Relaxed point defects in HoNi2Al5 (Immm)

Each is one defect in a periodic cell, named by the atoms that it adds and removes. Nearby atoms may have rearranged, and its site needn't be the most stable one. Unless it was free, the lattice is the bulk crystal's, which may come from another functional.

One interstitial Cl atom (Al40ClHo8Ni16), relaxed in r2SCAN with the lattice free:
65
Lattice="-7.8261 7.1308 0.0003 0 -7.1308 9.375 15.6521 -14.2615 18.7501" pbc="T T T"
Al -5.875 4.889 1.474
Ni -3.902 3.551 2.286
Ni -1.959 -0.002 2.371
Al -0.021 -1.361 3.174
Al -3.911 1.334 3.189
Ho -5.875 3.492 4.543
Al -1.962 0.015 4.683
Al -0.06 -1.347 6.104
Al -3.929 1.326 6.165
Ni -0.018 -3.58 7.038
Ni 3.921 -3.58 7.038
Ni -1.963 -0.002 6.995
Al 1.951 -2.411 7.378
Al 1.951 -4.976 7.909
Al -1.905 -2.207 7.908
Al -0.021 -3.695 9.37
Al 3.924 -3.695 9.37
Al -3.861 -3.534 9.37
Ho -3.905 -0.077 9.37
Al 1.951 -4.976 10.831
Al -1.905 -2.206 10.832
Al -1.92 -4.885 10.914
Al 1.951 -2.41 11.361
Ni 1.951 -7.171 11.731
Ni 5.862 -7.132 11.746
Ni -0.018 -3.58 11.702
Ni 3.92 -3.58 11.702
Al 3.924 -8.491 12.549
Al 7.766 -8.476 12.635
Al 0.006 -5.805 12.576
Al 3.897 -5.805 12.576
Al 1.951 -7.136 14.021
Al 5.864 -7.116 14.058
Ho -1.961 -3.587 14.057
Ho 9.777 -10.769 14.196
Al 3.963 -8.477 15.479
Al 7.805 -8.491 15.567
Al -0.012 -5.798 15.551
Al 3.915 -5.798 15.551
Ni 1.951 -7.097 16.279
Ni 5.866 -7.133 16.37
Ni 7.805 -10.711 16.453
Ni 11.75 -10.711 16.453
Al 5.824 -12.016 17.201
Al 9.777 -12.021 17.267
Al 9.777 -9.373 17.266
Al 5.808 -9.337 17.283
Ho 7.615 -13.894 18.746
Ho 11.94 -13.894 18.746
Al 7.764 -10.665 18.745
Cl 1.951 -8.323 18.744
Ho 7.808 -7.207 18.745
Al 9.777 -12.021 20.222
Al 5.808 -9.337 20.207
Al 5.823 -12.016 20.289
Ni 7.805 -10.711 21.036
Ni 9.777 -14.226 21.211
Al 7.814 -12.928 21.94
Al 11.789 -15.607 22.01
Ho 5.864 -10.718 23.433
Al 9.777 -14.267 23.469
Al 11.75 -15.622 24.942
Al 7.831 -12.936 24.915
Ni 9.777 -14.302 25.759
Al 13.731 -19.147 26.576
